Relaxed structures from a DFT study of these cases:
- a Si vacancy near the interface of nitrided SiO2 on 4H-SiC(11-20)
- a Si vacancy with added 4 H near the interface of nitrided SiO2 on 4H-SiC(11-20)

They can include metastable forms and reference structures, such as a clean host or a free molecule. Learned potentials proposed many of the starting structures, and made any amorphous part.

A periodic cell (C68H4N12O60Si106, charge +4), relaxed in r2SCAN:
250
Lattice="10.6618 0 0 0 10.0772 0 0.2082 1.0451 27.3764" pbc="T T T"
C 2.72 2.129 0.547
Si 2.639 0.172 0.555
Si 0.936 2.866 0.602
Si 9.938 5.388 0.638
Si 8.024 0.398 0.696
Si 6.258 2.854 0.745
Si 4.578 5.292 0.743
Si 0.941 7.835 0.735
Si 6.199 7.815 0.678
C 6.302 9.69 0.695
N 7.838 2.147 0.912
N 0.86 4.629 0.855
N 6.198 4.602 0.897
N 4.629 7.036 0.913
N 10.019 7.131 0.899
N 1.017 9.595 0.865
C 0.038 2.118 2.131
C 8.94 4.661 2.116
C 7.204 7.167 2.147
C 3.613 9.653 2.128
Si 0.077 0.233 2.161
Si 5.379 0.26 2.184
C 5.347 2.14 2.239
Si 3.565 2.739 2.169
Si 8.898 2.775 2.156
C 3.586 4.634 2.213
Si 1.809 5.269 2.182
Si 7.159 5.287 2.174
C 1.873 7.144 2.217
Si 3.648 7.752 2.188
Si 8.986 7.797 2.161
C 8.96 9.694 2.156
Si 2.728 0.208 3.704
Si 8.076 0.239 3.724
C 2.702 2.106 3.722
C 8.065 2.14 3.749
Si 0.907 2.741 3.708
Si 6.26 2.76 3.749
C 0.941 4.628 3.748
Si 4.486 5.268 3.747
Si 9.815 5.277 3.705
C 9.833 7.17 3.746
Si 0.967 7.784 3.746
Si 6.307 7.791 3.719
C 0.942 9.671 3.749
C 6.284 9.679 3.728
C 6.292 4.649 3.754
C 4.52 7.162 3.769
Si 0.07 0.225 5.287
Si 5.4 0.225 5.276
C 0.059 2.117 5.278
C 5.385 2.117 5.291
Si 3.594 2.739 5.271
Si 8.936 2.751 5.281
C 3.616 4.626 5.292
C 8.952 4.636 5.27
Si 1.827 5.26 5.281
Si 7.164 5.271 5.279
C 1.849 7.154 5.292
C 7.18 7.161 5.278
Si 3.629 7.785 5.292
Si 8.963 7.79 5.278
C 3.616 9.671 5.274
C 8.947 9.674 5.28
C 2.725 2.116 6.829
C 8.056 2.118 6.829
Si 0.943 2.744 6.82
Si 6.273 2.739 6.822
C 0.955 4.629 6.829
C 6.284 4.627 6.822
Si 4.5 5.26 6.828
Si 9.839 5.264 6.81
C 4.516 7.155 6.845
C 9.852 7.155 6.819
Si 0.969 7.783 6.826
Si 6.289 7.785 6.813
C 0.954 9.668 6.84
C 6.282 9.667 6.827
Si 2.73 10.301 6.826
Si 8.063 10.304 6.821
Si 7.179 5.248 8.341
Si 8.971 7.785 8.341
C 5.387 2.106 8.366
C 10.722 2.116 8.367
Si 3.607 2.743 8.377
Si 8.945 2.737 8.364
C 3.619 4.632 8.372
C 8.953 4.624 8.354
Si 1.84 5.258 8.368
C 7.199 7.14 8.352
C 1.862 7.155 8.37
Si 3.637 7.788 8.383
C 3.614 9.671 8.384
C 8.949 9.667 8.363
Si 0.065 10.303 8.381
Si 5.391 10.287 8.368
C 2.716 2.132 9.932
C 8.045 2.11 9.906
Si 0.935 2.742 9.915
Si 6.269 2.717 9.9
C 0.952 4.631 9.908
C 6.272 4.626 9.877
Si 9.844 5.248 9.887
Si 4.496 5.262 9.911
C 9.862 7.145 9.873
Si 0.994 7.791 9.907
Si 6.322 7.756 9.868
C 6.294 9.636 9.927
C 0.944 9.675 9.94
Si 2.721 10.314 9.931
Si 8.057 10.299 9.897
C 4.552 7.158 9.954
C 5.383 2.096 11.437
C 8.929 4.639 11.433
Si 7.16 5.213 11.386
Si 1.837 5.264 11.449
C 1.881 7.175 11.443
Si 9.04 7.798 11.384
C 8.9 9.657 11.446
C 10.69 2.12 11.453
Si 8.905 2.715 11.465
Si 3.591 2.76 11.489
C 3.632 4.678 11.463
Si 3.678 7.826 11.499
C 3.593 9.697 11.483
Si 5.378 10.25 11.462
Si 10.714 10.299 11.498
C 9.836 7.17 12.948
C 7.981 2.089 13.03
Si 0.873 2.732 13.036
Si 6.239 2.752 12.97
C 0.919 4.636 12.988
C 6.259 4.679 12.96
Si 4.502 5.338 13.034
Si 9.829 5.276 12.967
Si 1.003 7.81 12.985
C 6.247 9.481 13.029
Si 8.023 10.253 13.033
Si 2.686 10.356 13.041
C 2.654 2.16 13.059
C 4.739 7.289 13.1
C 0.929 9.688 13.095
C 6.105 7.965 13.359
N 7.121 7.306 14.005
N 2.063 7.12 14.207
N 10.537 2.031 14.333
N 5.223 2.145 14.251
N 3.491 4.658 14.314
N 8.99 9.615 14.346
Si 1.867 5.394 14.433
Si 7.161 5.416 14.4
Si 8.85 7.898 14.378
Si 5.313 10.463 14.447
Si 8.94 2.771 14.547
Si 3.636 2.897 14.501
C 8.921 4.704 14.516
C 3.613 9.725 14.53
Si 3.593 7.872 14.563
Si 10.587 10.355 14.605
H 3.099 10.084 15.433
O 6.358 10.105 15.594
O 6.37 5.126 15.746
O 0.826 5.276 15.695
O 9.384 7.121 15.7
H 8.348 2.291 15.809
Si 9.874 5.541 15.926
O 4.193 7.346 15.948
O 3.156 2.549 16.013
O 0.427 9.883 16.08
O 4.137 4.721 17.11
Si 5.711 5.109 17.233
Si 6.397 10.035 17.202
O 9.467 5.095 17.403
Si 3.333 3.357 17.452
Si 4.624 7.632 17.5
O 5.114 9.162 17.63
O 7.771 9.343 17.596
O 6.404 1.452 17.736
Si 0.52 9.985 17.741
O 5.832 6.604 17.809
O 0.37 1.469 18.073
O 1.877 3.598 18.063
O 6.441 4.016 18.146
O 1.951 9.455 18.258
O 4.241 2.562 18.529
O 3.39 7.35 18.48
O 10.07 9.145 18.568
Si 5.858 2.608 18.703
Si 0.91 2.677 18.994
Si 9.825 5.04 18.999
Si 8.521 9.287 19.033
O 0.389 6.059 19.304
O 10.275 3.544 19.4
Si 2.711 8.529 19.366
O 7.864 8.032 19.799
O 8.566 5.496 19.908
O 8.27 10.609 19.936
O 3.925 9.324 20.06
O 1.777 2.154 20.243
O 6.364 2.388 20.196
O 1.738 7.931 20.503
Si 0.627 6.793 20.741
Si 8.397 6.87 20.779
Si 7.215 1.232 20.959
O 9.867 7.398 21.239
O 6.131 10.186 21.422
Si 4.551 9.81 21.465
Si 2.326 1.842 21.718
O 3.732 1.072 21.816
O 1.023 5.708 21.882
O 7.431 6.633 22.039
O 8.054 1.958 22.138
O 1.164 0.966 22.448
O 4.298 8.621 22.535
O 2.603 3.183 22.59
O 9.672 4.118 22.641
Si 8.318 3.283 23.04
O 6.988 4.214 22.953
Si 10.836 5.154 23.148
Si 6.815 5.791 23.288
O 5.285 6.314 23.561
Si 4.943 7.895 23.815
O 10.177 6.369 23.964
O 6.396 8.548 24.042
Si 1.014 10.841 24.038
Si 2.291 3.391 24.157
O 1.188 4.547 24.251
O 10.131 10.709 24.434
O 1.893 9.581 24.515
O 8.585 2.798 24.58
O 7.667 5.994 24.671
O 1.648 2.051 24.804
O 3.587 3.739 25.059
Si 9.082 6.66 25.081
O 4.026 8.225 25.135
O 8.894 8.264 25.064
O 7.558 10.531 25.068
Si 8.901 1.34 25.177
Si 7.436 8.936 25.176
Si 2.855 9.165 25.726
Si 4.035 3.996 26.567
O 9.516 6.117 26.568
O 6.906 8.384 26.613
O 3.397 10.48 26.608
O 9.199 1.332 26.782
O 5.582 3.471 26.817
H 0.384 3.601 26.76
O 4.094 5.62 26.836
O 1.913 8.358 26.79
H 5.99 11.073 27.164

A periodic cell (C68H4N12O60Si106, charge +4), relaxed in r2SCAN:
250
Lattice="10.6618 0 0 0 10.0772 0 0.2082 1.0451 27.3764" pbc="T T T"
C 2.708 2.142 0.547
Si 2.623 0.183 0.558
Si 0.926 2.883 0.605
Si 8.008 0.41 0.699
Si 9.925 5.397 0.651
Si 0.923 7.847 0.737
Si 6.182 7.83 0.683
C 6.288 9.704 0.692
Si 6.25 2.868 0.754
Si 4.567 5.302 0.751
N 7.83 2.16 0.912
N 0.849 4.644 0.854
N 6.188 4.617 0.902
N 4.613 7.049 0.913
N 10 7.143 0.903
N 0.999 9.609 0.859
C 0.024 2.133 2.128
C 8.922 4.676 2.123
C 3.599 9.668 2.124
Si 0.058 0.248 2.155
Si 5.361 0.276 2.179
C 5.333 2.157 2.241
Si 3.557 2.753 2.172
Si 8.89 2.788 2.159
C 3.569 4.65 2.214
Si 1.797 5.281 2.184
Si 7.147 5.299 2.182
C 1.856 7.16 2.215
C 7.187 7.182 2.15
Si 3.627 7.766 2.186
Si 8.966 7.811 2.164
C 8.944 9.708 2.155
Si 2.704 0.226 3.692
Si 8.056 0.256 3.718
C 2.682 2.124 3.72
Si 0.897 2.757 3.703
Si 6.252 2.777 3.748
C 0.92 4.646 3.745
Si 4.473 5.281 3.746
Si 9.801 5.29 3.711
Si 0.939 7.799 3.735
Si 6.281 7.809 3.711
C 0.923 9.689 3.74
C 6.268 9.697 3.723
C 8.048 2.157 3.751
C 6.271 4.668 3.762
C 4.499 7.18 3.767
C 9.812 7.187 3.752
Si 0.045 0.244 5.269
Si 5.376 0.25 5.251
C 5.367 2.141 5.291
C 10.7 2.136 5.273
Si 3.581 2.757 5.261
Si 8.924 2.767 5.278
C 3.59 4.646 5.292
C 8.927 4.655 5.277
Si 1.807 5.274 5.273
Si 7.149 5.284 5.284
C 1.82 7.171 5.284
C 7.16 7.179 5.279
Si 3.594 7.804 5.272
Si 8.937 7.808 5.277
C 3.597 9.691 5.265
C 8.928 9.693 5.279
C 2.705 2.136 6.824
C 8.035 2.141 6.833
Si 0.924 2.758 6.807
Si 6.261 2.767 6.812
C 0.926 4.645 6.824
C 6.259 4.656 6.84
Si 4.477 5.272 6.82
Si 9.814 5.28 6.812
C 4.482 7.173 6.838
C 9.813 7.176 6.837
Si 0.928 7.801 6.799
Si 6.245 7.815 6.768
C 0.932 9.686 6.826
C 6.261 9.695 6.813
Si 2.702 10.323 6.799
Si 8.045 10.328 6.806
C 1.81 7.165 8.347
Si 3.564 7.808 8.333
Si 5.36 10.349 8.314
C 10.698 2.132 8.359
C 5.375 2.152 8.369
Si 3.584 2.758 8.365
Si 8.925 2.755 8.364
C 3.595 4.649 8.376
C 8.92 4.649 8.368
Si 1.808 5.266 8.352
Si 7.151 5.267 8.366
C 7.159 7.169 8.368
Si 8.938 7.812 8.359
C 3.598 9.688 8.365
C 8.931 9.688 8.362
Si 10.71 10.322 8.358
Si 6.105 7.921 9.617
C 2.696 2.122 9.917
C 8.039 2.13 9.928
Si 0.918 2.743 9.896
Si 6.264 2.756 9.907
C 0.912 4.632 9.894
C 6.274 4.679 9.935
Si 4.483 5.25 9.912
Si 9.799 5.265 9.902
C 9.785 7.162 9.916
Si 0.92 7.795 9.858
C 0.934 9.677 9.918
C 6.278 9.695 9.896
Si 2.705 10.312 9.907
Si 8.075 10.313 9.9
C 4.507 7.156 9.959
C 1.828 7.156 11.331
C 5.356 2.148 11.424
C 3.597 4.625 11.437
Si 1.82 5.24 11.404
Si 3.562 7.809 11.448
Si 5.367 10.321 11.416
C 10.712 2.119 11.453
Si 3.569 2.739 11.461
Si 8.926 2.723 11.479
C 8.931 4.639 11.481
Si 7.112 5.169 11.534
Si 9.112 7.826 11.517
C 3.599 9.681 11.468
C 8.954 9.684 11.454
Si 10.742 10.307 11.479
C 7.57 6.909 12.275
Si 1.122 7.809 12.898
C 6.291 9.951 12.934
Si 0.913 2.685 13.023
Si 6.221 2.696 13.008
C 0.964 4.585 12.977
C 6.187 4.576 13.045
Si 4.397 5.19 13.04
Si 9.903 5.246 12.987
C 10.093 7.149 13.011
Si 2.736 10.332 13.036
Si 8.085 10.291 13.01
C 2.69 2.118 13.064
C 8.024 2.129 13.055
C 0.993 9.665 13.091
C 3.954 7.023 13.156
N 7.556 6.94 13.606
N 2.41 7.012 13.967
N 10.591 1.983 14.333
N 5.252 2.139 14.345
N 9.028 9.572 14.323
N 3.48 4.53 14.364
Si 1.927 5.305 14.395
Si 7.229 5.281 14.401
Si 9.037 7.846 14.353
Si 5.395 10.469 14.449
Si 3.644 2.803 14.549
C 9.006 4.643 14.549
C 3.679 9.746 14.549
Si 9.01 2.733 14.57
Si 10.634 10.315 14.599
Si 3.764 7.944 14.711
H 3.193 10.146 15.452
O 0.897 5.455 15.646
O 6.359 9.928 15.604
O 9.395 7.109 15.747
H 8.419 2.245 15.83
O 6.469 5.324 15.787
Si 9.925 5.544 15.945
O 3.155 2.467 16.06
O 4.237 7.377 16.105
O 0.466 9.838 16.078
O 4.219 4.67 17.068
Si 5.777 5.103 17.246
Si 6.475 9.984 17.209
O 9.592 5.059 17.419
Si 3.397 3.324 17.462
O 6.459 1.433 17.65
O 7.881 9.355 17.587
Si 4.701 7.62 17.672
Si 0.579 9.969 17.743
O 5.24 9.128 17.788
O 5.861 6.542 17.952
O 0.462 1.461 18.059
O 1.954 3.605 18.089
O 6.538 3.968 18.071
O 2.008 9.409 18.231
O 4.323 2.544 18.528
O 3.458 7.346 18.634
O 10.145 9.141 18.599
Si 5.944 2.573 18.654
Si 0.99 2.66 19.008
Si 9.903 5.021 19.031
Si 8.588 9.267 19.046
O 0.447 6.057 19.348
O 10.355 3.523 19.424
Si 2.724 8.56 19.43
O 7.904 7.998 19.761
O 8.617 5.47 19.902
O 8.325 10.571 19.966
O 6.456 2.366 20.142
O 3.889 9.431 20.105
O 1.86 2.119 20.244
O 1.725 7.982 20.55
Si 0.647 6.81 20.785
Si 8.414 6.846 20.771
Si 7.265 1.223 20.965
O 9.869 7.391 21.253
O 6.155 10.205 21.427
Si 4.57 9.853 21.51
Si 2.358 1.854 21.752
O 3.779 1.117 21.917
O 1.049 5.736 21.928
O 7.421 6.619 22.008
O 8.089 1.973 22.136
O 1.182 0.972 22.449
O 4.315 8.628 22.533
O 2.578 3.219 22.598
O 9.681 4.147 22.651
O 6.994 4.217 22.947
Si 8.333 3.299 23.048
Si 0.182 5.176 23.183
Si 6.816 5.795 23.281
O 5.287 6.319 23.554
Si 4.944 7.899 23.825
O 10.184 6.396 23.985
O 6.399 8.55 24.044
Si 1.016 10.846 24.043
Si 2.288 3.405 24.175
O 1.182 4.558 24.288
O 10.13 10.723 24.428
O 1.892 9.584 24.513
O 8.594 2.811 24.583
O 7.674 6.006 24.655
O 1.651 2.057 24.805
O 3.592 3.748 25.063
Si 9.079 6.678 25.096
O 4.019 8.233 25.134
O 8.888 8.28 25.076
O 7.554 10.545 25.051
Si 8.9 1.349 25.18
Si 7.43 8.952 25.184
Si 2.847 9.172 25.735
Si 4.03 4.007 26.577
O 9.498 6.126 26.579
O 6.891 8.402 26.615
O 3.385 10.489 26.609
O 9.186 1.336 26.783
O 5.578 3.484 26.822
H 0.375 3.614 26.762
O 4.088 5.632 26.837
O 1.895 8.368 26.79
H 5.971 11.087 27.165

A periodic cell (C68H4N12O60Si106, net moment 2 μB), relaxed in r2SCAN:
250
Lattice="10.6618 0 0 0 10.0772 0 0.2082 1.0451 27.3764" pbc="T T T"
Si 2.641 0.177 0.603
C 2.729 2.137 0.568
Si 0.955 2.888 0.64
Si 8.022 0.408 0.733
Si 9.958 5.393 0.685
Si 6.204 7.822 0.712
C 6.308 9.696 0.708
Si 6.272 2.86 0.789
Si 4.592 5.293 0.782
Si 0.942 7.849 0.774
N 7.857 2.159 0.916
N 6.216 4.612 0.903
N 0.883 4.651 0.859
N 4.63 7.045 0.911
N 10.015 7.144 0.902
N 1.011 9.612 0.856
C 0.046 2.135 2.138
C 8.939 4.675 2.128
C 3.624 9.666 2.134
Si 0.08 0.246 2.175
Si 5.381 0.27 2.207
Si 3.587 2.752 2.209
Si 8.916 2.785 2.181
C 3.587 4.649 2.227
Si 1.824 5.28 2.209
Si 7.169 5.292 2.202
C 1.88 7.161 2.224
C 7.209 7.179 2.155
Si 3.651 7.76 2.213
Si 8.985 7.806 2.183
C 8.967 9.708 2.163
C 5.352 2.153 2.253
Si 2.724 0.226 3.717
Si 8.074 0.256 3.741
C 2.699 2.126 3.735
Si 0.923 2.76 3.728
Si 9.825 5.291 3.731
Si 6.303 7.806 3.735
C 0.943 9.695 3.746
C 6.291 9.698 3.738
C 8.068 2.159 3.757
Si 6.275 2.774 3.771
C 0.939 4.653 3.754
C 6.288 4.668 3.765
Si 4.498 5.282 3.77
C 4.522 7.183 3.773
C 9.835 7.192 3.752
Si 0.962 7.802 3.757
Si 0.066 0.248 5.289
Si 5.398 0.247 5.283
C 0.054 2.142 5.283
C 5.384 2.142 5.299
Si 3.603 2.759 5.285
Si 8.942 2.77 5.296
C 3.607 4.649 5.301
C 8.942 4.659 5.279
Si 1.829 5.281 5.292
Si 7.166 5.29 5.296
C 1.846 7.179 5.29
C 7.18 7.185 5.276
Si 3.624 7.805 5.298
Si 8.955 7.808 5.287
C 3.618 9.694 5.272
C 8.95 9.697 5.285
C 2.722 2.143 6.834
C 8.05 2.145 6.835
Si 0.944 2.767 6.825
Si 6.272 2.764 6.836
C 0.944 4.655 6.831
C 6.273 4.653 6.833
Si 4.498 5.285 6.84
Si 9.832 5.289 6.822
C 4.509 7.182 6.838
C 9.844 7.183 6.822
Si 0.96 7.806 6.823
Si 6.284 7.807 6.81
C 0.953 9.695 6.834
C 6.281 9.695 6.827
Si 2.73 10.325 6.822
Si 8.059 10.329 6.826
C 7.168 7.182 8.331
Si 8.946 7.805 8.349
C 5.385 2.136 8.376
C 10.714 2.144 8.364
Si 3.609 2.771 8.381
Si 8.937 2.768 8.375
C 3.61 4.66 8.383
C 8.935 4.656 8.363
Si 1.831 5.286 8.369
Si 7.16 5.288 8.363
C 1.856 7.183 8.354
Si 3.631 7.808 8.381
C 3.618 9.697 8.37
C 8.946 9.696 8.365
Si 5.397 10.315 8.375
Si 10.722 10.33 8.375
C 8.044 2.143 9.919
C 2.712 2.164 9.93
Si 0.927 2.766 9.912
Si 6.266 2.763 9.912
C 0.931 4.653 9.902
C 6.264 4.657 9.908
Si 4.494 5.287 9.933
Si 9.82 5.292 9.899
C 4.543 7.181 9.946
C 9.849 7.188 9.873
Si 0.951 7.814 9.869
Si 6.331 7.774 9.901
C 0.951 9.703 9.924
C 6.3 9.662 9.922
Si 2.726 10.345 9.906
Si 8.064 10.325 9.912
N 7.319 7.082 11.186
C 10.692 2.134 11.448
C 8.912 4.665 11.449
Si 1.814 5.284 11.436
Si 7.152 5.337 11.413
C 1.815 7.189 11.382
Si 8.946 7.784 11.4
Si 3.568 7.853 11.42
C 3.612 9.73 11.439
C 5.39 2.127 11.452
Si 3.594 2.773 11.495
Si 8.913 2.77 11.469
C 3.607 4.696 11.484
C 8.926 9.68 11.454
Si 5.412 10.274 11.461
Si 10.72 10.309 11.485
C 9.874 7.195 12.946
Si 0.883 2.74 13.012
Si 6.234 2.817 12.987
C 0.905 4.635 12.975
C 6.232 4.74 12.993
Si 9.823 5.309 12.963
Si 1.013 7.797 12.965
Si 2.725 10.32 13.009
Si 8.1 10.329 13.034
C 2.654 2.13 13.059
C 8.006 2.162 13.05
Si 4.423 5.34 13.11
C 6.334 9.629 13.065
C 0.967 9.689 13.088
C 6.357 8.233 13.59
N 2.1 7.07 14.145
C 7.2 7.389 14.204
Si 3.811 7.627 14.188
N 10.574 2.066 14.341
N 5.207 2.176 14.257
N 3.429 4.567 14.365
Si 1.858 5.37 14.414
Si 7.155 5.469 14.448
Si 8.972 7.93 14.426
C 3.736 9.572 14.39
N 9.065 9.674 14.361
Si 5.35 10.502 14.421
Si 3.608 2.844 14.506
Si 8.975 2.824 14.548
C 8.941 4.746 14.537
Si 10.643 10.394 14.582
H 3.175 9.687 15.328
O 6.387 10.299 15.628
O 0.868 5.22 15.72
O 4.273 7.226 15.731
O 9.637 7.189 15.741
H 8.407 2.333 15.821
O 6.424 4.944 15.797
Si 9.931 5.571 15.903
O 3.156 2.449 16.043
O 0.487 9.938 16.09
O 4.122 4.656 17.122
Si 5.7 5.04 17.222
Si 6.352 10.024 17.188
Si 4.593 7.564 17.272
Si 3.304 3.302 17.439
O 9.47 5.125 17.39
O 5.07 9.095 17.471
O 7.721 9.323 17.616
Si 0.527 10.008 17.729
O 5.777 6.559 17.755
O 6.323 1.355 17.927
O 0.323 1.474 18.125
O 1.853 3.583 18.062
O 6.38 3.983 18.233
O 3.317 7.352 18.249
O 1.949 9.525 18.329
O 10.059 9.164 18.548
O 4.17 2.543 18.593
Si 5.782 2.585 18.783
Si 0.876 2.696 19.003
Si 9.819 5.064 18.965
Si 8.512 9.316 19.019
O 0.406 6.053 19.284
Si 2.763 8.478 19.267
O 10.245 3.571 19.404
O 7.889 8.078 19.847
O 8.584 5.54 19.905
O 8.265 10.641 19.933
O 4.043 9.151 19.997
O 1.719 2.216 20.289
O 6.302 2.401 20.288
O 1.829 7.864 20.446
Si 0.67 6.781 20.71
Si 8.442 6.902 20.79
Si 7.202 1.233 20.968
O 9.927 7.418 21.225
Si 4.57 9.732 21.407
O 6.141 10.159 21.424
O 3.692 0.978 21.662
Si 2.329 1.818 21.714
O 1.037 5.696 21.865
O 8.056 1.953 22.147
O 7.493 6.65 22.064
O 1.174 0.963 22.474
O 4.313 8.598 22.533
O 2.712 3.107 22.625
O 9.695 4.104 22.636
O 7.018 4.229 22.944
Si 8.336 3.278 23.045
Si 0.196 5.146 23.141
Si 6.854 5.805 23.304
O 5.317 6.318 23.557
Si 4.952 7.897 23.837
O 10.193 6.348 23.969
O 6.406 8.546 24.056
Si 1.031 10.843 24.071
Si 2.347 3.375 24.179
O 1.242 4.536 24.2
O 10.146 10.722 24.449
O 1.921 9.588 24.525
O 8.599 2.798 24.579
O 7.7 5.984 24.684
O 1.659 2.06 24.82
O 8.901 8.258 25.042
O 7.575 10.529 25.026
O 3.619 3.741 25.09
Si 9.114 6.657 25.113
O 4.022 8.232 25.133
Si 8.908 1.342 25.202
Si 7.447 8.938 25.199
Si 2.862 9.177 25.772
Si 4.051 3.997 26.622
O 9.555 6.128 26.579
O 6.921 8.403 26.626
O 3.402 10.497 26.619
O 9.182 1.328 26.79
O 5.604 3.479 26.837
H 0.42 3.625 26.781
O 4.118 5.625 26.849
O 1.899 8.374 26.798
H 5.977 11.09 27.194
